Relaxed surfaces of YF4BrSi (P21/m)

Miller indices refer to the conventional cell with roughly a = 8.8 Å, b = 4.1 Å, c = 16.4 Å, beta = 97.0°. A slab's termination, or an adsorbate's site, needn't be the most stable one. Unless it was free, the lattice is the bulk crystal's, which may come from another functional.

A (001) slab (4 Br, 16 F, 4 Si and 4 Y atoms), relaxed in r2SCAN with the first 6 atoms held:
28
Lattice="4.0576 0 0 0 8.6419 0 0 0 29.1892" pbc="T T F"
F 1.014 2.161 12.813
F 1.014 6.48 12.793
Y 1.014 4.323 13.034
Y 1.014 8.64 13.03
Br 3.043 4.34 15.049
Br 3.043 8.614 15.036
Br 1.014 4.323 7.659
Br 1.014 8.639 7.654
Y 3.043 -0.001 9.665
Y 3.043 4.321 9.669
F 3.043 2.16 9.892
F 3.043 6.481 9.899
F 1.014 0 10.684
F 1.014 4.32 10.69
F 3.043 0.007 12.008
F 3.043 4.314 12.016
F 1.014 6.408 17.609
F 3.043 2.072 17.939
F 1.014 3.967 18.324
F 3.043 8.227 18.427
Si 1.014 5.461 18.883
Si 3.043 1.022 19.13
Si 3.043 5.733 20.09
Si 1.014 1.305 20.33
F 1.014 2.792 20.9
F 3.043 7.138 20.852
F 3.043 4.644 21.247
F 1.014 0.347 21.594

A (103) slab (12 Br, 48 F, 12 Si and 12 Y atoms), relaxed in r2SCAN with the first 56 atoms held:
84
Lattice="4.0576 0 0 0 33.0353 0 0 0 32.6009" pbc="T T F"
Br 3.043 8.828 12.02
Y 3.043 18.972 12.296
F 3.043 14.066 12.452
Si 1.014 30.481 12.589
F 1.014 28.9 12.802
F 1.014 1.78 12.867
F 1.014 11.803 12.876
F 3.043 16.989 13.183
F 3.043 27.012 13.193
F 3.043 32.927 13.258
Si 3.043 31.346 13.471
F 1.014 14.726 13.607
Y 1.014 9.82 13.764
Br 1.014 19.964 14.04
Br 3.043 5.053 14.217
Y 3.043 15.249 14.482
F 3.043 10.326 14.649
Si 3.043 26.759 14.76
F 3.043 25.171 14.928
F 1.014 8.064 15.045
F 3.043 31.117 15.041
F 3.043 13.272 15.384
F 1.014 23.254 15.388
F 1.014 29.2 15.501
Si 1.014 27.613 15.669
F 1.014 11.009 15.78
Y 1.014 6.087 15.947
Br 1.014 16.283 16.212
Br 3.043 1.372 16.389
Y 3.043 11.516 16.665
F 3.043 6.61 16.822
Si 1.014 23.026 16.958
F 1.014 4.347 17.245
F 1.014 21.444 17.171
F 1.014 27.359 17.236
F 3.043 9.533 17.553
F 3.043 19.556 17.562
F 3.043 25.471 17.627
Si 3.043 23.89 17.84
F 1.014 7.27 17.976
Y 1.014 2.364 18.133
Br 1.014 12.508 18.409
Br 3.043 30.632 18.587
Y 3.043 7.793 18.852
F 3.043 2.871 19.018
Si 3.043 19.303 19.13
F 3.043 17.716 19.297
F 1.014 0.608 19.414
F 3.043 23.661 19.41
F 3.043 5.817 19.754
F 1.014 15.799 19.758
F 1.014 21.744 19.871
Si 1.014 20.157 20.038
F 1.014 3.554 20.15
Y 1.014 31.666 20.316
Br 1.014 8.827 20.581
Br 3.043 17.363 7.53
F 3.043 1.893 8.841
Y 1.014 17.305 9.57
Br 3.043 12.397 9.908
F 1.014 15.312 10.315
Si 3.043 1.45 10.37
F 3.043 19.759 10.412
F 3.043 32.889 10.381
F 3.043 17.154 10.525
F 1.014 30.722 11.019
Si 1.014 2.204 11.336
F 1.014 3.795 11.276
F 1.014 18.286 11.524
Y 1.014 13.525 11.572
Y 3.043 4.084 21.042
F 3.043 32.357 21.075
Si 1.014 15.52 21.322
F 1.014 13.944 21.543
F 1.014 19.887 21.602
F 1.014 0.46 22.075
F 3.043 17.93 22.142
Si 3.043 16.336 22.234
F 1.014 30.901 22.212
F 3.043 2.294 22.295
Br 1.014 5.206 22.709
Y 3.043 0.299 23.033
F 3.043 15.97 23.783
Br 1.014 0.245 25.072

A (102) slab (8 Br, 32 F, 8 Si and 8 Y atoms), relaxed in r2SCAN with the first 26 atoms held:
56
Lattice="4.0576 0 0 0 25.9501 0 0 0 29.3023" pbc="T T F"
F 3.043 6.901 12.438
F 3.043 15.607 12.757
Si 3.043 2.557 12.895
F 3.043 18.612 12.986
F 1.014 5.088 13.214
Br 3.043 10.371 13.213
F 3.043 1.021 13.327
Br 1.014 21.688 13.329
Si 1.014 3.552 13.646
F 1.014 13.448 13.556
F 1.014 16.452 13.784
F 1.014 25.159 14.104
Y 3.043 17.115 14.559
Y 1.014 11.643 14.765
F 1.014 3.566 15.234
F 3.043 12.291 15.552
Si 1.014 25.198 15.69
F 3.043 15.319 15.781
F 3.043 1.771 15.938
Br 3.043 7.02 16.015
Br 1.014 18.426 16.09
F 1.014 23.675 16.166
F 1.014 10.127 16.323
Si 3.043 0.248 16.414
F 1.014 13.155 16.552
F 3.043 21.88 16.87
Br 3.043 18.022 7.35
F 1.014 6.051 8.499
Y 1.014 18.306 9.37
F 3.043 20.823 9.774
Si 1.014 5.952 10.088
F 3.043 18.294 10.344
F 1.014 4.396 10.446
F 3.043 8.425 10.363
F 1.014 16.459 10.428
Br 3.043 13.523 10.537
Si 3.043 6.91 10.849
F 1.014 19.589 11.142
F 3.043 2.559 11.308
Y 3.043 20.393 11.776
Y 1.014 14.922 11.978
Y 3.043 13.831 17.346
Y 1.014 8.35 17.54
F 3.043 0.276 18.002
F 3.043 9.158 18.164
Si 3.043 21.722 18.45
Br 1.014 15.225 18.79
F 3.043 20.167 18.784
F 3.043 12.289 18.89
F 1.014 10.457 18.962
F 1.014 24.202 18.992
Si 1.014 22.631 19.273
F 1.014 7.941 19.548
Y 3.043 10.438 19.94
F 1.014 22.452 20.855
Br 1.014 10.725 21.959
